Relaxed structures from a DFT study of interstitial O near the interface of amorphous Al2O3 on amorphous InGa3Zn2O8

They can include metastable forms and reference structures, such as a clean host or a free molecule. Learned potentials proposed many of the starting structures, and made any amorphous part.

A periodic cell (Al104Ga60In20O317Zn40, charge +2), relaxed in HSE06:
541
Lattice="11 11 0 -11 11 0 0 0 25.3497" pbc="T T T"
O 5.517 6.902 0.001
O 8.051 9.497 0.046
Ga -2.686 3.892 0.16
O -3.172 9.347 0.212
Ga -2.583 14.904 0.247
O 0.379 20.907 0.249
O 0.209 9.884 0.259
In 2.458 3.825 0.369
In 2.536 14.913 0.41
O -5.423 7.178 0.683
Zn -3.514 11.273 0.687
Zn -7.383 11.666 0.677
Zn 3.549 11.696 0.679
Ga -1.473 9.061 0.935
Ga -1.253 20.102 0.921
Ga -5.572 15.985 0.972
Ga 5.534 16.244 0.975
Ga 3.47 18.331 0.983
O 3.613 5.421 1.092
Ga 3.162 7.24 1.068
Zn 7.997 11.933 1.076
O -2.038 16.477 1.146
O -2.124 5.356 1.218
In -0.133 6.146 1.223
O 1.366 7.683 1.195
O 7.278 8.82 1.153
O -5.235 14.108 1.197
O 5.774 14.221 1.215
O 3.679 16.462 1.154
O 1.532 18.703 1.174
In -0.003 17.177 1.266
O -2.083 2.728 1.552
O -1.977 13.812 1.594
O 0.341 0.982 1.733
Zn -0.101 2.841 1.681
O -7.681 10.105 1.735
O 3.223 10.112 1.726
O 0.325 11.928 1.746
O -8.025 13.295 1.67
O 2.927 13.308 1.687
Zn -0.018 13.841 1.658
Zn -9.509 9.652 1.901
Zn 1.35 9.94 1.882
O -2.067 10.534 2.132
O 9.073 10.547 2.087
O -4.763 11.326 2.19
O 6.445 11.452 2.192
O 0.638 4.461 2.335
O -1.197 7.765 2.324
O -1.117 18.817 2.314
O 0.74 15.46 2.354
O 3.98 7.76 2.659
Ga -4.975 13.054 2.652
Ga 5.98 13.134 2.651
O -5.075 16.614 2.671
O -5.026 5.535 2.811
Zn -2.758 6.403 2.812
O -7.081 7.816 2.767
Zn -2.715 17.35 2.767
O -3.79 8.009 3.089
Zn -2.33 3.675 3.238
Ga -0.796 11.385 3.164
Ga 10.34 11.352 3.189
In 7.308 9.898 3.324
Zn -2.224 14.575 3.308
Ga -5.413 7.304 3.373
Ga 3.796 9.842 3.425
Ga 5.604 7.364 3.509
O 7.337 7.836 3.525
Ga -7.143 9.872 3.461
In -3.736 10.005 3.482
Ga -8.183 13.026 3.458
Ga 2.794 13.023 3.477
O 0.315 9.852 3.596
O 0.408 20.818 3.591
O 0.92 6.728 3.875
Ga -0.317 8.076 3.938
O -3.725 13.433 3.932
O 7.252 13.519 3.936
O -6.36 13.567 3.852
O 4.607 13.558 3.879
Zn -6.219 15.627 3.895
Zn 4.753 15.603 3.936
O 0.927 17.719 3.866
Ga -0.305 19.071 3.969
Ga 1.205 4.804 4.053
O 2.861 11.344 4.124
O -8.128 11.354 4.119
Ga 1.24 15.813 4.095
O -1.032 1.838 4.25
O 5.402 9.534 4.238
O -2.318 5.222 4.304
Zn 2.782 7.092 4.299
O -1.032 12.876 4.278
O -2.279 16.166 4.292
Zn 2.775 18.138 4.305
O -5.587 9.741 4.407
O 1.704 2.925 4.555
O 3.048 5.166 4.554
O 1.726 13.947 4.598
O 3.072 16.213 4.679
O 8.61 10.649 4.854
O -2.368 10.697 4.922
O -8.046 8.914 5.023
O 2.912 8.898 4.957
Zn -9.375 10.347 5.142
Zn 1.566 10.337 5.105
O 4.956 7.121 5.229
O -5.881 7.215 5.183
Ga -2.732 12.521 5.24
Ga 8.244 12.486 5.152
O -1.024 8.03 5.606
Ga -5.546 13.47 5.562
Ga 5.445 13.456 5.585
O -5.098 15.281 5.58
O 5.867 15.259 5.644
O -0.954 19.027 5.649
O 0.448 4.685 5.776
O 0.505 15.704 5.839
Zn -0.377 2.901 5.874
Zn -0.31 13.909 5.897
Ga 4.514 8.787 5.995
Ga -6.4 8.853 5.993
O 6.574 12.085 6.017
O -4.398 12.151 6.099
In -3.218 4.95 6.201
In -3.179 15.965 6.176
O -2.317 2.815 6.47
In 2.351 3.836 6.487
Zn 4.764 5.745 6.53
Zn -0.297 6.341 6.549
O -2.275 13.859 6.518
In 2.418 14.873 6.545
Zn 4.784 16.864 6.455
Zn -0.261 17.343 6.614
In -1.925 9.575 6.69
In 9.076 9.576 6.663
O 0.555 10.322 6.687
O -6.972 13.479 6.727
O 0.563 21.313 6.686
O 4.017 13.442 6.754
O 4.497 10.396 6.943
O -6.493 10.457 6.991
O -3.943 9.188 7.211
O 7.066 9.152 7.21
Ga 6.267 10.792 7.342
O 0.903 2.467 7.44
O 1.246 7.112 7.445
Ga -4.725 10.833 7.404
O -1.837 5.699 7.45
O 0.96 13.471 7.459
O -1.845 16.737 7.465
O 1.297 18.09 7.513
O 3.411 5.106 7.687
O -4.703 6.013 7.675
O -4.713 16.922 7.72
O 4.183 8.025 7.814
O -6.796 8.062 7.802
Ga 0.804 8.793 7.786
Zn -9.53 11.601 7.799
Zn 1.504 11.595 7.781
O 3.592 16.1 7.754
Ga 0.827 19.785 7.789
O 8.849 11.257 8.044
O -2.159 11.266 8.066
Ga -6.575 12.965 8.437
O -0.932 8.911 8.501
Ga 4.439 12.932 8.463
In -2.939 13.212 8.52
In 8.04 13.202 8.478
O -0.919 19.901 8.482
O 6.119 12.159 8.643
Zn 2.772 6.687 8.666
Ga -7.156 9.81 8.671
Ga 3.842 9.777 8.671
O -4.885 12.217 8.689
Zn 2.861 17.716 8.712
In -4.838 7.834 8.787
In 6.161 7.808 8.783
O 2.011 9.549 8.897
O -8.983 9.577 8.901
O 3.168 11.723 8.893
O -7.857 11.781 8.899
Ga 5.465 15.84 8.976
O -3.876 3.979 9.067
Ga -5.4 15.821 9.131
Ga 0.361 2.747 9.224
Zn -2.223 5.121 9.229
Ga 0.403 13.733 9.242
Zn -2.143 16.116 9.248
O -3.782 14.972 9.258
O -1.363 3.213 9.521
O -1.313 14.21 9.526
O -5.513 9.745 9.595
O 5.48 9.707 9.593
O -6.506 14.347 9.64
O 0.254 0.877 9.694
Ga 9.605 10.913 9.741
O 0.266 11.863 9.695
O 4.502 14.304 9.666
O 1.603 3.956 9.846
Ga -1.391 10.913 9.76
O 1.632 14.967 9.842
Ga -1.522 7.926 9.942
Ga -1.512 18.927 9.924
O -6.132 6.304 9.982
O 4.904 6.292 10.011
O -3.239 7.334 9.986
O -3.226 18.325 9.98
O -0.949 6.244 10.342
O -0.907 17.26 10.348
Zn -9.065 11.089 10.391
Zn 1.93 11.057 10.382
Zn 6.305 11.236 10.541
O -2.765 12.003 10.548
O 8.224 11.991 10.533
O 2.083 6.928 10.608
Zn -4.703 11.269 10.564
O 2.129 17.94 10.646
Ga 3.083 3.373 10.829
Ga 3.095 14.363 10.843
O -1.201 9.48 11.008
O -1.197 20.483 10.991
In 0.72 5.422 11.162
In 0.76 16.429 11.174
O -8.01 9.82 11.343
O 2.991 9.794 11.33
O -8.544 12.783 11.549
O 2.451 12.77 11.53
In -1.863 2.573 11.659
In -1.852 13.586 11.668
Zn -3.163 6.309 11.754
Ga 4.471 6.359 11.802
Zn -3.137 17.313 11.756
Ga 4.443 17.376 11.781
Ga 2.204 8.275 11.893
Ga 2.216 19.302 11.923
O -0.033 3.546 11.983
O -0.008 14.542 11.984
O 3.579 4.669 12.054
O -5.661 12.033 12.075
O 5.345 12.012 12.054
O 3.562 15.678 12.056
O -2.78 4.45 12.153
O -2.748 15.462 12.173
O -4.917 6.91 12.429
O 6.106 6.897 12.448
Zn 3.705 11.143 12.523
Zn -7.295 11.154 12.552
O -0.676 1.108 12.843
Ga 1.107 1.565 12.848
O -0.68 12.106 12.844
Ga 1.102 12.566 12.833
Ga -1.125 20.105 12.84
Ga -1.132 9.097 12.861
O 3.504 7.463 12.974
O -2.49 7.842 12.971
O 0.648 8.322 13.001
O 3.507 18.477 13
O -2.475 18.845 12.965
O 0.648 19.328 13.008
O 0.623 5.646 13.279
O 0.629 16.645 13.285
Ga -4.792 12.864 13.427
Ga 6.203 12.853 13.406
O -8.999 11.088 13.541
O 2.003 11.084 13.514
Ga -4.246 8.244 13.555
Ga 6.774 8.242 13.556
O -2.949 13.11 13.622
O 8.047 13.103 13.612
Al 0.06 4.056 13.693
O -4.981 14.674 13.685
O 6.01 14.661 13.681
Al 0.072 15.053 13.699
Al -3.163 4.083 13.839
O -4.425 10.036 13.795
O 6.59 10.033 13.791
Zn -6.861 15.131 13.788
Al -3.15 15.084 13.849
Zn 4.142 15.149 13.784
O 1.303 2.877 14.088
O 1.312 13.865 14.084
Al 0.723 7.051 14.28
Al 0.725 18.051 14.282
O -1.254 10.025 14.444
O 9.731 10.031 14.422
O -1.439 4.026 14.61
Ga -1.531 11.943 14.591
Ga 9.469 11.953 14.586
O -1.428 15.026 14.617
O -3.476 5.598 14.804
Al -7.239 7.499 14.848
Al 3.764 7.489 14.813
O -3.467 16.597 14.816
O 4.241 5.708 15.027
O 4.236 16.708 15.036
O -5.199 7.617 15.107
O 5.804 7.612 15.101
O -7.609 9.304 15.106
O 3.403 9.293 15.076
Al 2.044 10.474 15.138
O -5.462 12.363 15.129
O 5.546 12.359 15.116
Al -8.963 10.484 15.175
O 2.121 6.781 15.261
O -0.639 7.28 15.337
Al -4.5 10.844 15.329
Al 6.515 10.848 15.319
O 2.113 17.774 15.273
O -0.642 18.283 15.335
O 3.332 3.434 15.515
O 3.332 14.427 15.509
Al -5.091 5.797 15.635
Al -5.088 16.785 15.632
Al -2.203 6.497 15.742
Al -2.196 17.491 15.755
O -0.428 1.909 15.902
Al 1.483 2.525 15.861
Al 2.594 5.131 15.898
O -2.905 11.376 15.911
O 8.106 11.376 15.916
O -0.42 12.898 15.897
Al 1.49 13.508 15.854
Al 2.591 16.12 15.897
Al -1.018 20.001 15.913
Al -1.004 8.993 15.951
O 0.735 9.644 16.032
O 2.334 11.951 16.044
O 0.903 4.289 16.146
O -2.691 8.222 16.092
O -8.675 11.974 16.059
O 0.897 15.272 16.139
O -2.691 19.22 16.094
O 0.696 20.67 16.055
Al -6.17 13.697 16.183
Al 4.841 13.702 16.163
Al -1.111 3.575 16.404
Al -1.101 14.563 16.405
O -5.224 9.809 16.532
O 5.787 9.813 16.52
O -5.128 15.122 16.491
O 5.872 15.129 16.486
Al -4.361 8.222 16.74
Al 6.628 8.214 16.727
Al -6.891 9.367 16.745
Al 4.121 9.362 16.704
O -1.935 5.188 16.94
O -2.828 2.878 16.955
O -6.895 7.653 17.004
O 4.133 7.661 17.022
O -2.816 13.872 16.959
O -1.936 16.178 16.953
O -4.238 6.38 17.178
O -4.238 17.373 17.18
Al -3.605 4.426 17.36
Al -3.604 15.411 17.364
Al -2.926 12.212 17.476
Al 8.076 12.221 17.476
O 2.737 5.326 17.637
O -8.057 10.205 17.643
O 2.99 10.193 17.648
O 2.719 16.308 17.637
O -6.606 12.95 17.678
O 4.409 12.941 17.654
O 1.637 2.537 17.825
Al 1.231 9.612 17.758
O 1.644 13.514 17.812
Al 1.19 20.628 17.79
Al -8.234 12.03 17.93
Al 2.785 12.019 17.911
O -0.709 9.105 18.081
O -0.607 3.464 18.225
Al 1.286 4.351 18.233
Al 2.984 6.992 18.172
O -0.587 14.455 18.229
Al 1.258 15.34 18.226
Al 2.951 17.984 18.15
O 1.489 18.96 18.232
O -0.718 20.12 18.151
O 1.513 7.96 18.25
O -4.361 11.642 18.332
O 6.642 11.627 18.334
O -4.06 8.545 18.467
O 6.927 8.543 18.452
O -1.523 11.805 18.477
O 9.445 11.817 18.517
Al 0.018 1.814 18.568
O 0.23 5.732 18.606
O -10.027 11.212 18.61
O 1.007 11.173 18.607
Al 0.039 12.791 18.558
O 0.215 16.74 18.587
Al -1.43 5.061 18.95
Al -3.645 6.842 18.927
Al -0.142 7.436 18.948
Al -1.431 16.061 18.943
Al -3.652 17.845 18.914
Al -0.158 18.442 18.947
O -3.398 4.793 19.081
O -1.9 6.869 19.084
O -3.404 15.77 19.092
O -1.915 17.864 19.08
Al -5.776 12.559 19.221
Al 5.238 12.572 19.198
Al 6.485 10.081 19.338
Al -1.424 10.235 19.326
Al -4.518 10.08 19.377
Al 9.539 10.245 19.369
O -6.179 9.372 19.637
O -7.501 11.923 19.68
O 3.515 11.937 19.665
O 3.58 6.827 19.81
O 4.882 9.35 19.758
O 3.562 17.816 19.779
O 2.026 4.255 20.047
O 1.943 15.248 20.04
O -4.937 6.457 20.09
O 6.084 6.457 20.107
O 6.062 13.927 20.108
O 8.026 10.021 20.243
O -2.923 10.08 20.207
O -5.007 13.955 20.171
O 0.569 1.903 20.282
O 0.573 12.854 20.273
Al 1.106 11.11 20.484
Al -9.942 11.157 20.488
Al -4.72 15.724 20.522
Al 6.235 15.715 20.497
Al -6 7.842 20.62
O -8.841 9.738 20.579
O -5.151 11.488 20.618
O 5.815 11.487 20.633
O -1.13 4.7 20.676
O 0.282 7.505 20.672
Al 5.027 7.82 20.691
O 2.268 9.721 20.655
Al -7.165 10.438 20.662
Al 3.923 10.519 20.694
O -1.135 15.708 20.671
O 0.268 18.498 20.671
Al 3.032 5.511 20.828
O -0.44 10.278 20.758
Al 3.023 16.479 20.773
O -0.498 21.356 20.807
Al 1.421 3.065 21.218
Al 1.393 14.033 21.216
O 4.446 15.58 21.353
Al 0.121 5.831 21.512
Al 1.816 8.12 21.544
Al -4.34 12.838 21.473
Al 6.659 12.861 21.457
Al 0.15 16.817 21.495
Al 1.81 19.139 21.509
O 4.491 4.746 21.556
O -4.67 8.615 21.6
O 6.347 8.468 21.799
O 1.871 6.243 21.924
O -7.33 8.242 21.859
Al 7.677 9.545 21.91
Al -3.297 9.576 21.862
O 1.899 17.241 21.898
O -3.744 4.865 22.02
O 3.712 8.06 21.976
O 8.331 13.344 21.974
O -2.666 13.359 21.98
Al -2.053 4.222 22.131
Al -2.003 15.195 22.141
O -3.711 15.902 22.063
O 2.758 13.425 22.246
O -9.892 11.388 22.294
O 1.099 11.354 22.283
O -8.208 13.47 22.25
O 0.523 3.991 22.383
O 0.481 14.955 22.383
O -6.992 10.937 22.454
O 4.014 10.903 22.524
Al -0.287 10.146 22.572
Al 4.197 14.383 22.631
Al -0.277 21.185 22.603
O -1.823 9.049 22.703
Al -6.769 14.396 22.674
O -1.812 20.077 22.74
O -1.138 6.038 22.751
O -3.799 11.092 22.841
O 5.676 13.42 22.831
O -1.082 17.033 22.763
O 7.205 11.087 22.874
O -5.285 13.456 22.85
Al -8.412 11.837 23.021
Al 2.557 11.808 23.05
O 0.892 19.804 23.027
O 0.891 8.793 23.052
Al -4.379 5.765 23.413
O -5.939 6.401 23.365
Al -6.716 7.918 23.447
Al -2.489 12.331 23.447
Al 8.508 12.34 23.449
Al -1.704 7.467 23.522
Al -5.532 10.784 23.479
Al -4.197 16.73 23.522
Al -1.572 18.491 23.515
Al 4.224 8.162 23.593
Al 5.49 10.947 23.564
O -0.984 11.465 23.843
O -1.676 3.806 23.925
O 10.026 11.49 23.904
O -1.681 14.803 23.947
Al 0.079 3.997 24.042
O 5.182 6.575 23.954
O -3.367 7.093 24.023
O -3.256 18.128 24.016
O -5.554 9.139 24.122
Al 0.092 14.967 24.062
O 5.464 9.271 24.219
O -6.852 14.525 24.441
O 4.088 14.53 24.389
O 2.977 19.012 24.625
O 2.911 8.06 24.726
O 2.114 11.535 24.699
O -8.808 11.63 24.686
Al -5.205 13.537 24.74
O -4.355 4.588 24.805
Al 1.04 8.388 24.806
O 7.571 13.006 24.817
Al 5.725 13.655 24.77
Al 1.177 19.372 24.763
Al 6.731 8.268 24.921
O -5.813 11.832 24.875
O 5.101 11.964 24.923
O -3.408 12.888 24.864
O -4.288 15.541 24.853
O 0.949 5.168 25.01
O -0.731 7.681 24.991
Al -4.375 8.18 25.035
O 0.97 16.137 25.021
O -0.613 18.714 24.991
O 0.554 2.623 25.072
O 0.525 13.576 25.063
Al 0.482 0.769 25.214
Al 0.39 11.744 25.175
